Relaxed structures: amorphous Ta68Bi26Pb6 oxide

A learned potential made each cell by melting and quenching, and DFT then relaxed it at 0 K.

A cell of the glass, with its volume free (Bi8O69Pb2Ta22), relaxed in r2SCAN+rVV10:
101
Lattice="11.3617 0 0 0 11.3617 0 0 0 11.3617" pbc="T T T"
O 6.607 7.478 0.229
Bi 1.099 10.771 0.409
O 1.728 8.593 0.481
O 4.857 9.362 0.529
O 1.801 3.621 0.685
Ta 2.799 5.108 0.786
Ta 11.01 2.891 0.913
O 9.285 2.315 1.031
O 3.971 0.38 1.176
O 10.312 7.285 1.193
O 10.416 10.093 1.186
O 6.845 4.741 1.305
O 6.197 2.085 1.6
O 10.698 4.636 1.664
Ta 6.16 8.679 1.83
O 4.153 4.508 2.034
O 1.787 6.04 2.133
O 8.081 8.699 2.135
O 6.342 10.717 2.242
O 0.546 1.969 2.46
O 5.379 7.104 2.476
Ta 9.98 8.874 2.474
Ta 5.103 0.713 2.64
Ta 5.905 3.872 2.697
Ta 11.193 6.112 2.679
O 1.431 10.663 2.653
O 0.419 8.051 3.078
Bi 2.448 8.722 3.154
O 4.669 2.476 3.477
Ta 1.508 0.913 3.701
O 9.658 6.875 3.657
O 3.455 0.272 3.786
O 7.182 3.22 3.93
O 5.636 8.971 3.872
O 9.975 9.9 4.066
O 0.265 5.02 4.25
O 5.733 5.223 4.239
Pb 2.877 4.734 4.319
O 3.489 7.029 4.464
Ta 5.343 7.169 4.55
O 5.673 0.374 4.698
O 2.438 2.186 4.883
Bi 7.369 10.288 4.885
O 0.448 0.274 5.041
O 1.719 9.286 5.085
O 8.251 0.891 5.25
O 8.686 4.898 5.217
O 7.401 7.402 5.309
Ta 4.242 1.536 5.384
Ta 9.194 6.692 5.606
Ta 11.334 9.754 5.585
Ta 7.032 4.009 5.716
O 10.456 8.107 5.826
O 10.497 2.494 5.88
O 5.269 3.008 5.987
Ta 0.132 4.161 6.071
O 1.907 4.352 6.38
O 5.112 7.657 6.448
Ta 9.094 1.486 6.748
O 10.616 5.695 6.74
O 9.917 10.892 6.742
O 6.487 5.418 6.809
O 7.012 9.493 6.933
O 8.019 3.073 7.043
O 3.849 0.973 7.116
O 0.539 9.665 7.45
O 8.588 6.955 7.523
Ta 6.7 7.294 7.471
O 7.532 0.659 7.931
O 11.358 3.614 7.997
Bi 2.776 10.423 8.021
O 1.032 0.519 8.549
O 10.064 1.268 8.624
Pb 4.469 3.021 8.606
Ta 10.682 10.745 8.554
Ta 7.065 10.4 8.691
Bi 9.873 5.155 8.947
O 5.038 10.29 8.94
O 2.469 8.298 9.007
O 5.976 6.199 9.063
O 6.847 8.409 9.133
O 8.966 10.039 9.175
Ta 0.608 2.33 9.286
O 2.345 2.816 9.334
O 10.781 7.016 9.692
O 0.111 9.631 10.006
O 6.836 3.709 10.144
Bi 4.78 7.791 10.14
O 2.947 10.911 10.137
Ta 1.179 7.808 10.234
O 5.114 1.575 10.318
O 10.898 3.695 10.438
O 8.398 5.947 10.512
O 6.743 10.906 10.639
O 1.963 6.143 10.696
Bi 8.983 7.994 10.806
Ta 4.726 11.17 10.779
Ta 6.562 5.397 10.869
O 0.283 1.447 11.038
Bi 7.441 1.831 11.148
O 4.561 5.623 11.113

A cell of the glass, with its volume free (Bi8O69Pb2Ta22), relaxed in r2SCAN+rVV10:
101
Lattice="11.3313 0 0 0 11.3313 0 0 0 11.3313" pbc="T T T"
O 3.358 3.309 0.3
O 7.944 10.471 0.272
O 2.501 9.506 0.397
Pb 8.04 4.03 0.629
Ta 4.788 6.366 0.673
Ta 4.736 1.773 0.946
Ta 10.015 10.023 0.903
O 1.14 4.816 1.092
Bi 1.733 7.809 1.445
O 9.496 8.153 1.468
O 9.149 5.863 1.576
O 4.492 0.006 1.845
O 6.642 1.471 1.821
Bi 5.978 9.751 1.831
Bi 2.145 11.039 1.813
Ta 2.498 3.921 1.922
O 6.103 5.379 1.868
O 0.269 9.647 1.887
O 9.542 0.145 2.08
O 4.396 7.88 2.095
O 3.642 5.404 2.28
O 4.582 2.999 2.441
O 1.973 2.212 2.701
O 8.849 2.885 2.695
Ta 8.126 1.13 2.871
Ta 9.368 6.891 3.172
O 7.223 10.774 3.428
Ta 5.248 4.64 3.481
O 11.154 7.517 3.535
O 2.845 9.651 3.645
O 1.469 4.39 3.825
O 8.343 8.383 3.786
O 10.355 5.288 3.971
Ta 4.131 7.821 4.033
O 5.583 9.144 3.974
O 2.384 6.995 4.092
O 6.628 3.719 4.256
O 5.175 6.33 4.426
Ta 0.742 6.08 4.487
Ta 1.306 2.44 4.55
O 10.865 2.4 4.587
O 8.119 5.997 4.618
O 3.848 3.923 4.714
O 1.604 0.526 4.821
Bi 8.978 3.626 4.804
O 7.949 1.436 4.852
Ta 7.313 9.485 5.013
Pb 5.42 1.816 5.073
Ta 2.521 10.297 5.419
O 8.844 10.426 5.735
O 3.868 8.594 5.831
O 6.892 7.97 6.08
O 1.867 3.12 6.245
O 3.877 11.33 6.226
O 0.558 6.337 6.29
Ta 8.099 6.5 6.449
O 1.474 9.159 6.44
O 6.426 10.638 6.44
O 9.562 7.666 6.533
Ta 3.443 4.175 6.714
Ta 8.258 0.597 6.804
O 5.175 3.502 6.768
O 3.339 6.042 6.786
O 9.12 4.905 6.945
O 9.396 2.041 7.034
O 6.604 1.408 7.521
Ta 11.177 7.818 7.64
Ta 3.322 7.882 7.6
O 6.86 5.865 7.868
Ta 5.048 11.118 7.918
O 3.762 9.714 8.248
O 10.976 9.522 8.288
Bi 9.931 3.654 8.517
O 1.705 7.588 8.516
O 8.684 11.129 8.52
O 3.148 3.675 8.574
O 4.286 1.299 8.688
O 4.669 7.306 8.709
O 1.604 0.818 8.841
Bi 6.072 3.124 8.872
O 7.375 8.359 8.902
O 10.43 6.867 9.012
O 6.135 10.608 9.41
O 8.165 3.263 9.486
Ta 6.396 6.797 9.474
Bi 1.259 10.166 9.623
Ta 2.56 2.13 9.731
Ta 7.929 9.953 9.762
O 1.035 3.06 10.185
Bi 1.126 5.33 10.315
O 5.492 5.339 10.504
O 8.005 6.331 10.49
O 9.445 8.832 10.499
O 10.291 5.028 10.702
O 5.79 2.12 10.849
O 11.047 10.925 10.95
Ta 9.708 6.894 11.13
O 3.139 0.961 11.248
O 5.789 7.783 11.22
O 3.048 6.561 11.312
O 0.315 7.288 11.271

A cell of the glass, with its volume free (Bi9O68Pb2Ta21), relaxed in r2SCAN+rVV10:
100
Lattice="11.5264 0 0 0 11.5264 0 0 0 11.5264" pbc="T T T"
Ta 4.404 8.747 0.111
Ta 6.057 2.084 0.219
Ta 1.962 6.814 0.156
Ta 10.673 3.341 0.476
O 2.838 4.986 0.545
O 10.762 10.544 0.735
O 2.194 11.38 0.705
Ta 9.222 0.013 0.82
O 7.913 10.112 0.831
O 4.908 0.61 0.901
O 9.11 4.473 0.876
O 10.236 1.691 1.045
O 7.537 1.267 1.066
O 5.416 3.333 1.36
O 3.012 8.064 1.407
Bi 1.057 9.847 1.58
O 0.825 6.59 1.707
Ta 8.368 5.943 1.946
O 8.053 7.779 1.859
O 0.099 3.999 1.954
O 5.065 9.312 1.972
Pb 3.308 3.088 2.23
Bi 6.144 11.175 2.491
O 9.22 11.444 2.865
O 7.057 5.167 3.047
O 9.906 6.104 3.012
Ta 0.636 5.381 3.209
O 0.426 11.176 3.407
O 2.315 4.839 3.582
Bi 3.93 8.227 3.622
O 2.838 10.022 3.637
O 4.912 0.802 3.805
O 10.883 2.082 4.018
Bi 10.225 8.173 4.059
O 4.851 3.493 4.239
Ta 10.361 0.248 4.285
O 0.76 7.012 4.342
Ta 6.594 4.205 4.67
O 8.167 7.883 4.717
O 11.289 4.539 4.806
O 7.223 10.924 4.868
O 2.633 1.42 4.992
Ta 1.954 11.075 5.009
O 8.523 4.109 5.221
O 5.379 9.008 5.171
Ta 4.519 1.823 5.332
O 0.843 9.384 5.335
Ta 10.158 3.149 5.407
O 9.776 10.154 5.371
O 9.081 1.351 5.563
O 6.628 2.431 5.574
Ta 7.163 9.084 5.717
O 6.229 5.43 5.926
O 3.045 7.786 5.88
O 0.262 0.124 5.955
Ta 1.226 7.461 6.189
O 10.635 7.81 6.159
Ta 7.331 0.692 6.32
O 2.985 10.659 6.446
Bi 1.831 3.786 6.543
O 5.391 0.658 6.635
O 3.965 3.08 6.796
Ta 11.082 9.883 6.856
O 11.045 2.94 7.031
O 1.35 5.825 7.076
Bi 8.111 6.155 7.11
O 6.941 7.918 7.224
O 7.635 10.368 7.177
Pb 4.144 9.073 7.435
O 0.941 8.729 7.725
O 7.911 0.989 8.123
O 10.531 11.367 8.07
O 9.835 9.126 8.264
Bi 5.505 3.113 8.543
O 1.703 3.282 8.62
O 7.16 4.884 8.597
Ta 8.758 10.803 8.818
Bi 0.162 1.788 9.039
O 9.286 6.05 9.132
O 2.06 0.605 9.482
O 4.048 4.33 9.498
Bi 11.027 7.524 9.465
O 7.793 9.525 9.839
O 5.069 1.474 10.063
O 9.772 3.561 10.195
Ta 8.294 4.785 10.218
O 1.236 5.672 10.255
O 9.141 0.245 10.423
Ta 2.448 4.043 10.419
O 6.969 3.345 10.537
O 3.522 7.427 10.609
O 4.116 10.249 10.559
Ta 3.302 0.534 10.856
O 0.681 3.028 10.94
O 9.718 8.022 11.072
O 0.921 8.303 11.094
O 6.049 8.061 11.197
O 3.064 2.427 11.321
Ta 7.943 8.412 11.441
O 7.782 6.216 11.46

A cell of the glass, with its volume free (Bi8O69Pb2Ta22), relaxed in r2SCAN+rVV10:
101
Lattice="11.2633 0 0 0 11.2633 0 0 0 11.2633" pbc="T T T"
O 5.511 1.294 0.012
O 10.279 3.988 0.015
O 2.789 3.171 0.61
Bi 1.858 5.361 0.63
O 9.981 0.886 0.683
Ta 9.168 6.079 0.847
Ta 10.989 2.541 1.006
O 8.131 7.598 1.047
O 5.644 7.928 1.277
O 2.588 7.322 1.387
O 7.978 4.777 1.526
Ta 3.843 8.639 1.53
O 1.362 1.317 1.711
Ta 7.128 9.243 1.702
O 7.578 0.155 1.759
O 10.675 6.362 1.83
O 2.66 10.156 1.833
Ta 5.822 1.232 1.88
O 5.296 10.326 1.957
O 0.722 3.667 2.229
O 6.417 2.918 2.328
Ta 9.529 0.077 2.433
O 3.969 1.616 2.354
O 3.155 4.83 2.355
O 11.206 10.528 2.39
O 8.904 9.505 2.502
Ta 2.553 2.972 2.557
O 9.852 2.221 2.678
Ta 1.634 11.044 3.242
Ta 7.374 4.454 3.365
O 4.067 8.439 3.4
O 7.345 6.394 3.531
Pb 0.041 7.763 3.512
O 6.639 8.932 3.673
O 5.904 0.555 3.871
O 1.768 1.534 4.007
O 9.246 4.59 4.029
Ta 5.008 10.095 4.085
O 9.663 0.507 4.335
O 3.267 10.73 4.314
Pb 3.667 5.904 4.387
O 7.69 2.745 4.478
O 2.943 3.615 4.51
O 5.8 4.607 4.532
Ta 9.632 2.574 4.722
O 0.781 10.226 4.748
O 0.324 5.946 4.991
O 9.419 7.438 4.957
Ta 7.405 7.61 5.034
O 0.148 3.089 5.088
Bi 5.674 2.254 5.375
Ta 1.924 2.556 5.712
Ta 9.925 5.684 5.73
O 5.672 7.109 5.764
O 7.735 9.293 6.001
O 5.24 10.127 5.952
Bi 10.454 10.808 6.214
O 3.524 1.596 6.292
O 9.301 3.869 6.306
O 7.834 6.071 6.279
O 9.457 1.523 6.469
O 0.891 0.99 6.678
O 6.882 1.119 6.837
O 4.095 4.804 6.838
Ta 5.939 5.474 6.869
O 6.654 3.616 7.107
Bi 3.271 10.922 7.236
Ta 6.758 10.326 7.327
O 1.7 3.327 7.493
O 10.452 5.875 7.576
Ta 8.351 2.713 7.676
O 2.724 6.754 7.852
O 8.394 10.639 8.192
O 6.223 8.872 8.369
O 5.107 11.213 8.401
Ta 2.791 4.792 8.458
Ta 0.696 1.696 8.604
O 10.395 2.851 8.577
O 5.825 6.073 8.553
O 1.874 9.335 8.55
O 11.061 0.003 8.776
O 8.492 4.345 8.751
O 2.502 1.003 8.883
Bi 5.487 1.981 9.184
Ta 10.274 4.859 9.187
O 7.74 1.892 9.281
O 3.8 3.565 9.308
O 0.981 4.804 9.35
Ta 2.646 7.746 9.436
Ta 0.334 9.623 9.869
Bi 6.2 7.741 10.143
O 3.146 5.948 10.162
O 9.6 6.285 10.271
O 0.985 7.772 10.317
Bi 8.525 11.104 10.288
O 9.833 9.358 10.366
O 0.758 2.024 10.543
O 4.074 8.553 10.486
O 7.011 9.671 11.065
O 1.145 10.584 11.106
Bi 2.695 0.994 11.241

A cell of the glass, with its volume free (Bi8O69Pb2Ta22), relaxed in r2SCAN+rVV10:
101
Lattice="11.2809 0 0 0 11.2809 0 0 0 11.2809" pbc="T T T"
Ta 2.262 0.473 0.133
Ta 11.21 3.258 0.509
Pb 6.079 1.073 0.793
O 9.21 3.626 0.756
O 6.696 5.069 0.818
O 7.401 8.297 0.926
O 3.289 1.785 1.025
O 11.139 5.194 0.975
Bi 9.008 5.793 0.969
O 3.919 8.647 1.148
Ta 3.195 3.916 1.268
Ta 8.632 9.728 1.372
Ta 5.631 8.011 1.65
O 1.096 7.813 1.703
O 10.435 9.573 1.73
O 1.719 10.772 1.809
O 2.865 5.665 1.871
O 10.697 2.109 2.097
O 1.44 3.479 2.06
O 7.681 11.102 2.244
O 6.83 2.567 2.458
O 4.566 3.69 2.528
Ta 6.387 4.446 2.637
O 5.659 6.45 2.628
Bi 0.99 5.924 2.786
Ta 0.934 9.308 2.84
O 8.313 4.675 2.95
O 5.803 9.284 3.046
O 8.456 8.787 3.267
Bi 1.136 1.528 3.424
Bi 8.865 2.511 3.388
O 0.127 10.839 3.882
O 10.9 8.01 4.018
O 2.356 9.018 4.039
Ta 7.079 10.303 4.186
O 6.113 4.745 4.523
Pb 4.475 6.86 4.723
O 8.747 11.262 4.668
O 5.945 0.283 4.805
O 2.481 5.671 4.775
Ta 9.186 8.054 4.845
O 3.074 0.158 4.951
O 10.876 1.802 5.013
O 8.508 6.355 5.104
Bi 4.383 1.808 5.202
O 8.453 3.446 5.546
O 11.27 4.596 5.517
O 7.342 8.984 5.529
Ta 10.466 11.219 5.586
O 2.346 2.905 5.654
Ta 2.832 9.759 5.901
Ta 7.316 5.006 6.046
Ta 1.702 4.6 6.057
O 4.575 8.856 6.087
O 9.894 9.359 6.125
O 1.829 8.113 6.425
O 0.852 10.404 6.421
O 6.213 6.643 6.48
Bi 9.988 3.006 7.018
O 6.052 3.83 6.968
O 9.9 0.771 7.194
O 4.775 1.461 7.261
O 10.232 7.196 7.392
Ta 0.261 8.636 7.364
Ta 5.987 8.32 7.526
O 8.515 5.225 7.588
O 3.259 10.495 7.596
O 1.832 5.165 7.916
O 6.095 10.235 7.91
O 8.031 8.577 8.119
O 8.352 2.507 8.38
Ta 5.214 3.015 8.467
Ta 8.79 6.83 8.678
O 4.531 8.145 8.686
O 10.559 9.859 8.715
Bi 8.57 10.722 8.717
O 3.388 3.176 8.759
O 4.745 5.218 8.834
Ta 4.585 11.206 8.775
O 1.084 8.106 8.932
O 6.772 6.854 8.975
O 5.627 1.385 9.512
Ta 2.825 4.93 9.535
O 3.054 0.69 9.743
O 6.472 3.643 9.876
O 10.441 3.225 9.974
Ta 8.449 3.111 10.136
O 8.237 5.306 10.162
O 2.797 6.721 10.244
O 9.803 7.255 10.207
Ta 6.053 5.571 10.255
O 4.842 10.072 10.321
Ta 3.667 8.439 10.499
Bi 11.279 8.909 10.583
O 2.24 9.725 10.699
O 1.764 4.01 10.865
O 8.873 10.168 10.854
O 7.995 1.543 10.966
O 4.274 4.526 11.076
O 5.295 7.153 11.099
O 0.723 1.444 11.229

A cell of the glass, with its volume free (Bi9O68Pb2Ta21), relaxed in r2SCAN+rVV10:
100
Lattice="11.3545 0 0 0 11.3545 0 0 0 11.3545" pbc="T T T"
O 7.918 0.662 0.005
Ta 2.806 0.408 0.089
Ta 9.068 7.403 0.384
O 10.796 8.294 0.428
O 5.258 6.201 0.569
Bi 10.846 10.453 0.618
O 2.95 3.98 0.747
O 4.203 1.324 0.932
Bi 3.145 6.391 1.073
O 1.372 1.065 1.176
O 3.41 10.336 1.393
Bi 5.042 3.184 1.46
O 9.894 6.022 1.519
O 7.586 7.643 1.594
Ta 7.365 0.396 1.784
O 6.133 10.386 1.954
Bi 9.126 4.144 2.157
O 7.198 4.938 2.198
O 6.743 1.997 2.378
Ta 6.208 6.567 2.364
O 0.522 9.721 2.456
O 4.848 8.04 2.585
Ta 4.434 9.861 2.799
Bi 1.397 2.378 2.852
O 4.581 5.395 2.858
O 8.732 0.058 3.003
O 3.586 2.9 3.249
Pb 0 6.789 3.402
O 1.882 5.237 3.636
O 10.31 2.212 3.786
O 1.745 0.681 4.016
O 2.956 9.528 4.058
Ta 1.114 10.249 4.061
O 4.928 11.222 4.145
O 9.877 5.165 4.174
Ta 3.47 4.551 4.264
O 6.686 6.817 4.263
Ta 9.459 0.916 4.717
O 10.748 10.929 4.741
O 5.761 3.99 4.933
O 0.766 8.564 5.086
O 6.825 9.685 5.289
O 7.439 1.059 5.39
O 4.152 6.014 5.425
O 9.403 8.438 5.431
O 8.4 3.513 5.677
Ta 5.999 5.774 5.836
Ta 5.767 11.232 5.803
O 2.685 3.735 5.874
Ta 9.678 4.926 6.067
Ta 7.666 8.168 6.051
O 5.147 1.692 6.226
Ta 6.702 2.817 6.268
O 8.056 6.164 6.275
Bi 3.113 8.199 6.313
O 11.326 3.997 6.414
O 10.741 6.526 6.467
O 9.832 1.361 6.563
Ta 10.981 8.424 6.742
O 5.84 7.432 6.778
O 4.365 10.239 6.786
O 2.092 6.349 7.134
Ta 1.619 4.61 7.226
O 10.176 10.159 7.222
O 6.187 4.511 7.32
O 1.361 9.053 7.419
O 1.017 0.874 7.658
O 7.93 8.784 7.772
Pb 3.14 1.495 7.928
O 6.239 11.271 7.905
Ta 10.638 0.55 8.064
O 7.275 2.376 8.105
O 9.298 4.439 8.295
O 3.697 8.403 8.438
O 2.843 3.771 8.503
O 10.444 8.075 8.618
Ta 4.902 10.112 8.801
O 8.571 0.014 8.903
O 0.6 4.597 8.981
Ta 9.185 9.48 9.083
O 10.424 1.975 9.398
Bi 7.307 4.437 9.429
Ta 6.991 1.022 9.606
O 5.95 8.846 9.631
O 10.818 10.525 9.619
O 3.175 10.665 9.62
Bi 4.828 6.989 9.733
Bi 1.755 8.756 9.724
Ta 10.345 3.758 9.804
O 5.455 0.104 10.176
O 2.492 1.96 10.233
O 2.746 5.734 10.33
O 8.533 6.423 10.326
O 6.366 2.663 10.444
Ta 2.071 3.897 10.401
O 8.604 9.176 10.83
O 8.917 3.843 11.028
O 3.531 8.08 11.031
O 1.423 10.296 11.238
O 0.343 3.79 11.267
